Relaxed structures: P4/nmm LaCuOS(101) on Pnma BaCu2S2(001)

1 cell of LaCuOS(101) on 1 of BaCu2S2(001), with [010] along [010]; the film is strained by +1.0% and −1.7% in the plane and +0.5% along its normal. The learned potential PET-MAD placed the film on the substrate, for up to three pairs of terminations. DFT then relaxed up to 6 Å on each side of the interface, with the rest of the substrate held and the rest of the film rigid, and the same atoms of each slab alone.

The interface (10 Ba, 32 Cu, 12 La, 12 O and 32 S atoms), relaxed in r2SCAN+rVV10:
98
Lattice="4.003 0 0 0 9.1885 0 0 0 60.48" pbc="T T F"
S 3 9.13 6.998
Ba 0.998 2.215 7.12
Ba 0.999 7.1 8.354
S 3.006 4.504 8.495
Cu 3.004 0.512 9.215
Cu 1.002 3.898 9.817
S 1.002 1.521 9.954
Cu 3.002 5.357 10.708
S 3.004 7.747 10.684
Cu 1.003 8.623 11.483
S 1.002 4.799 12.02
Ba 3.003 2.248 12.138
Ba 3.002 6.801 13.618
S 1.001 0.178 13.715
Cu 1.001 4.082 14.279
Cu 3.002 0.753 14.99
S 3.002 3.15 15.025
S 1.001 6.039 15.861
Cu 1.001 8.435 15.896
Cu 3.002 5.106 16.607
S 3.002 9.011 17.171
Ba 1.001 2.387 17.269
Ba 1.001 6.981 18.778
S 3.002 4.416 18.875
Cu 3.002 0.512 19.44
S 1.001 1.445 20.185
Cu 1.001 3.841 20.15
S 3.002 7.744 21.021
Cu 3.002 5.348 21.056
Cu 1.001 8.676 21.767
S 1.001 4.772 22.332
Ba 3.002 2.207 22.429
Ba 3.002 6.801 23.938
S 1.001 0.178 24.035
Cu 1.001 4.082 24.6
Cu 3.002 0.753 25.311
S 3.002 3.15 25.346
S 1.001 6.039 26.181
Cu 1.001 8.435 26.216
Cu 2.998 5.193 26.974
S 2.961 8.965 27.437
Ba 0.99 2.436 27.543
S 3.051 4.387 29.177
Ba 0.913 7.014 29.216
Cu 2.872 0.648 29.554
S 0.842 1.272 30.39
Cu 0.734 3.593 30.667
Cu 2.728 5.146 31.251
Cu 1.936 8.925 31.635
S 3.363 7.231 32.004
S 1.474 4.047 32.822
O 1.594 0.719 33.348
Cu 3.677 5.326 33.506
La 3.597 1.785 33.735
La 1.559 7.908 34.572
O 3.563 9.063 35.074
Cu 1.55 4.463 35.187
S 3.5 5.676 35.757
S 1.535 2.413 36.323
Cu 3.549 3.592 36.928
O 1.544 8.237 36.907
La 3.546 0.172 37.431
La 1.539 6.265 38.186
Cu 1.54 2.801 38.712
O 3.54 7.386 38.716
S 3.54 3.998 39.288
S 1.536 0.771 39.953
Cu 3.539 1.964 40.529
O 1.538 6.571 40.524
La 3.541 7.696 41.055
La 1.539 4.612 41.794
Cu 1.54 1.147 42.319
O 3.54 5.733 42.323
S 3.54 2.345 42.895
S 1.536 8.306 43.561
Cu 3.539 0.311 44.137
O 1.538 4.918 44.132
La 3.541 6.043 44.662
La 1.539 2.958 45.401
O 3.54 4.08 45.93
Cu 1.54 8.683 45.927
S 3.54 0.692 46.502
S 1.536 6.653 47.168
O 1.538 3.265 47.739
Cu 3.539 7.846 47.744
La 3.541 4.39 48.27
La 1.537 1.303 49.007
Cu 1.538 7.046 49.533
O 3.539 2.401 49.569
S 3.542 8.308 50.082
S 1.541 4.928 50.61
Cu 3.538 6.285 51.186
O 1.536 1.644 51.409
La 3.538 2.733 51.867
La 1.53 8.904 52.719
Cu 1.536 5.749 52.765
O 3.537 0.786 53.173
S 3.539 6.449 53.542

The strained slab of P4/nmm LaCuOS(101) alone (12 Cu, 12 La, 12 O and 12 S atoms), relaxed in r2SCAN+rVV10:
48
Lattice="4.003 0 0 0 9.1885 0 0 0 34.56" pbc="T T F"
S 1.519 4.255 6.951
O 1.519 0.673 7.283
La 3.521 1.746 7.724
Cu 3.52 4.89 7.768
La 1.519 7.921 8.633
O 3.521 9.021 9.068
Cu 1.519 4.318 9.282
S 3.521 5.76 9.889
S 1.519 2.359 10.427
O 1.519 8.27 10.923
Cu 3.521 3.638 10.951
La 3.521 0.186 11.487
La 1.52 6.277 12.238
Cu 1.52 2.813 12.764
O 3.521 7.399 12.768
S 3.521 4.011 13.339
S 1.517 0.784 14.005
Cu 3.52 1.977 14.581
O 1.519 6.584 14.576
La 3.522 7.709 15.107
La 1.52 4.624 15.845
Cu 1.52 1.16 16.371
O 3.521 5.746 16.375
S 3.521 2.358 16.947
S 1.517 8.319 17.612
Cu 3.52 0.323 18.188
O 1.519 4.931 18.184
La 3.522 6.056 18.714
La 1.52 2.971 19.453
O 3.521 4.093 19.982
Cu 1.52 8.696 19.979
S 3.521 0.704 20.554
S 1.517 6.666 21.22
O 1.519 3.277 21.791
Cu 3.52 7.859 21.796
La 3.522 4.403 22.322
La 1.518 1.316 23.059
O 3.52 2.414 23.62
Cu 1.518 7.059 23.585
S 3.523 8.32 24.134
S 1.522 4.941 24.661
Cu 3.519 6.297 25.238
O 1.517 1.657 25.46
La 3.519 2.746 25.919
Cu 1.517 5.762 26.816
La 1.511 8.917 26.771
O 3.518 0.799 27.225
S 3.521 6.461 27.594

The interface (10 Ba, 32 Cu, 12 La, 12 O and 32 S atoms), relaxed in r2SCAN+rVV10:
98
Lattice="4.003 0 0 0 9.1885 0 0 0 60.48" pbc="T T F"
S 1 0.087 7.124
Ba 2.999 7.014 7.129
Cu 3.001 1.103 7.47
S 3.007 3.264 8.02
Cu 1.006 4.193 7.986
S 0.997 6.113 9.236
Cu 0.997 8.554 9.316
Cu 2.999 5.127 9.978
Ba 1.001 2.31 10.534
S 3.002 9.028 10.54
Ba 1.001 6.981 12.095
S 3.002 4.416 12.192
Cu 3.002 0.512 12.757
S 1.001 1.445 13.503
Cu 1.001 3.841 13.468
S 3.002 7.744 14.339
Cu 3.002 5.348 14.374
Cu 1.001 8.676 15.085
S 1.001 4.772 15.649
Ba 3.002 2.207 15.746
Ba 3.002 6.801 17.256
S 1.001 0.178 17.353
Cu 1.001 4.082 17.917
Cu 3.002 0.753 18.628
S 3.002 3.15 18.663
S 1.001 6.039 19.499
Cu 1.001 8.435 19.534
Cu 3.002 5.106 20.245
S 3.002 9.011 20.809
Ba 1.001 2.387 20.906
Ba 1.001 6.981 22.416
S 3.002 4.416 22.513
Cu 3.002 0.512 23.077
S 1.001 1.445 23.823
Cu 1.001 3.841 23.788
Cu 3.002 5.348 24.694
S 3.002 7.744 24.659
Cu 1.001 8.676 25.405
S 1.001 4.772 25.969
Ba 3.002 2.207 26.067
Ba 2.972 6.935 27.538
S 0.989 0.182 27.63
Cu 1.021 3.966 28.23
Cu 3.002 0.648 28.94
S 3.058 2.974 29.053
Cu 2.849 5.002 29.821
S 0.892 6.088 29.949
Cu 0.94 8.362 30.266
S 2.941 9.079 31.097
Ba 0.97 2.443 31.698
La 2.966 6.178 32.632
O 0.968 4.867 32.915
Cu 2.964 0.165 33.451
S 0.962 8.207 33.927
S 2.968 2.303 34.339
O 2.967 5.657 34.854
Cu 0.965 1.11 35.045
La 0.965 4.521 35.344
La 2.966 7.585 36.269
Cu 2.966 1.887 36.75
O 0.964 6.398 36.756
S 0.964 0.674 37.347
S 2.963 3.889 38
Cu 0.963 2.696 38.576
O 2.966 7.278 38.571
La 0.965 6.152 39.101
La 2.967 0.048 39.84
Cu 2.967 3.513 40.366
O 0.964 8.115 40.369
S 0.964 2.315 40.941
S 2.963 5.542 41.607
Cu 0.963 4.349 42.183
O 2.966 8.931 42.178
La 0.965 7.805 42.709
La 2.967 1.702 43.448
O 0.964 0.58 43.977
Cu 2.967 5.166 43.973
S 0.964 3.968 44.549
S 2.963 7.196 45.214
O 2.966 1.395 45.786
Cu 0.963 6.002 45.791
La 0.965 0.27 46.316
La 2.967 3.355 47.055
O 0.964 2.233 47.584
Cu 2.967 6.819 47.58
S 0.964 5.622 48.156
S 2.968 8.879 48.758
O 2.964 3.068 49.407
Cu 0.963 7.639 49.371
La 0.962 1.903 49.859
La 2.962 5.036 50.779
Cu 2.965 8.327 51.044
O 0.963 3.84 51.235
S 0.963 7.147 51.68
Cu 0.97 0.09 52.456
S 2.972 1.185 52.555
O 2.963 4.443 53.178
La 0.962 3.433 53.396

The strained slab of P4/nmm LaCuOS(101) alone (12 Cu, 12 La, 12 O and 12 S atoms), relaxed in r2SCAN+rVV10:
48
Lattice="4.003 0 0 0 9.1885 0 0 0 34.56" pbc="T T F"
La 2.956 6.109 6.928
O 0.955 5.085 7.125
S 0.958 8.357 7.765
Cu 2.96 0.239 7.878
S 2.956 2.358 8.673
O 2.956 5.684 9.085
Cu 0.957 1.155 9.29
La 0.955 4.489 9.549
La 2.955 7.617 10.488
O 0.953 6.443 10.926
Cu 2.959 1.893 10.973
S 0.954 0.632 11.59
S 2.951 3.894 12.199
Cu 0.951 2.701 12.775
O 2.953 7.282 12.77
La 0.953 6.157 13.3
La 2.954 0.053 14.039
Cu 2.954 3.517 14.565
O 0.952 8.12 14.569
S 0.952 2.32 15.14
S 2.951 5.547 15.806
Cu 0.951 4.354 16.382
O 2.953 8.935 16.377
La 0.953 7.81 16.908
La 2.954 1.706 17.646
O 0.952 0.584 18.176
Cu 2.954 5.17 18.172
S 0.952 3.973 18.748
S 2.951 7.2 19.413
O 2.953 1.4 19.985
Cu 0.951 6.007 19.989
La 0.953 0.275 20.515
La 2.954 3.359 21.254
O 0.952 2.238 21.783
Cu 2.954 6.823 21.779
S 0.952 5.626 22.355
S 2.956 8.884 22.956
O 2.952 3.073 23.606
Cu 0.951 7.644 23.57
La 0.95 1.908 24.058
La 2.95 5.04 24.978
Cu 2.953 8.331 25.243
O 0.951 3.844 25.434
S 0.951 7.152 25.879
Cu 0.957 0.094 26.655
S 2.959 1.19 26.753
O 2.951 4.447 27.377
La 0.95 3.438 27.595

The interface (10 Ba, 32 Cu, 12 La, 12 O and 32 S atoms), relaxed in r2SCAN+rVV10:
98
Lattice="4.003 0 0 0 9.1885 0 0 0 60.48" pbc="T T F"
S 3 9.13 6.926
Ba 0.998 2.215 7.048
Ba 0.999 7.1 8.282
S 3.006 4.504 8.423
Cu 3.004 0.512 9.143
Cu 1.002 3.898 9.745
S 1.002 1.521 9.883
Cu 3.002 5.357 10.636
S 3.004 7.747 10.612
Cu 1.003 8.623 11.411
S 1.002 4.799 11.948
Ba 3.003 2.248 12.066
Ba 3.002 6.801 13.546
S 1.001 0.178 13.643
Cu 1.001 4.082 14.208
Cu 3.002 0.753 14.918
S 3.002 3.15 14.953
S 1.001 6.039 15.789
Cu 1.001 8.435 15.824
Cu 3.002 5.106 16.535
S 3.002 9.011 17.1
Ba 1.001 2.387 17.197
Ba 1.001 6.981 18.706
S 3.002 4.416 18.803
Cu 3.002 0.512 19.368
S 1.001 1.445 20.113
Cu 1.001 3.841 20.079
S 3.002 7.744 20.949
Cu 3.002 5.348 20.984
Cu 1.001 8.676 21.695
S 1.001 4.772 22.26
Ba 3.002 2.207 22.357
Ba 3.002 6.801 23.866
S 1.001 0.178 23.963
Cu 1.001 4.082 24.528
Cu 3.002 0.753 25.239
S 3.002 3.15 25.274
S 1.001 6.039 26.11
Cu 1.001 8.435 26.144
Cu 3.006 5.143 26.889
S 3.003 8.958 27.367
Ba 1.008 2.429 27.473
S 3.019 4.354 29.142
Ba 1.008 6.951 29.108
Cu 3.014 0.621 29.485
S 1.014 1.263 30.309
Cu 0.728 3.606 30.57
Cu 2.69 5 31.379
S 3.062 7.305 31.508
Cu 1.066 7.986 32.283
La 3.096 1.466 32.675
S 1.17 3.981 32.816
O 1.098 0.469 33.374
Cu 0.035 5.781 33.386
S 3.159 7.194 34.892
O 3.125 1.576 35.075
Cu 1.179 6.334 35.55
La 1.123 0.38 35.658
La 3.138 3.484 36.456
O 1.133 2.386 36.94
Cu 3.186 6.94 37.202
S 1.148 5.627 37.729
S 3.137 8.975 38.247
O 3.14 3.175 38.818
Cu 1.137 7.781 38.823
La 1.139 2.049 39.349
La 3.141 5.134 40.087
O 1.138 4.012 40.617
Cu 3.141 8.598 40.613
S 1.138 7.401 41.189
S 3.137 1.439 41.854
Cu 1.137 0.246 42.43
O 3.14 4.828 42.425
La 1.139 3.702 42.956
La 3.141 6.787 43.695
Cu 3.141 1.062 44.22
O 1.138 5.665 44.224
S 1.138 9.054 44.796
S 3.137 3.092 45.462
Cu 1.137 1.899 46.038
O 3.14 6.481 46.033
La 1.139 5.355 46.563
La 3.141 8.44 47.302
Cu 3.141 2.716 47.828
O 1.138 7.318 47.831
S 1.138 1.518 48.403
S 3.142 4.776 49.005
Cu 1.137 3.536 49.618
O 3.138 8.154 49.655
La 1.136 6.989 50.106
La 3.137 0.932 51.026
Cu 3.139 4.224 51.291
O 1.137 8.925 51.482
S 1.137 3.044 51.928
Cu 1.144 5.175 52.704
S 3.146 6.271 52.802
O 3.137 0.339 53.425
La 1.136 8.519 53.643
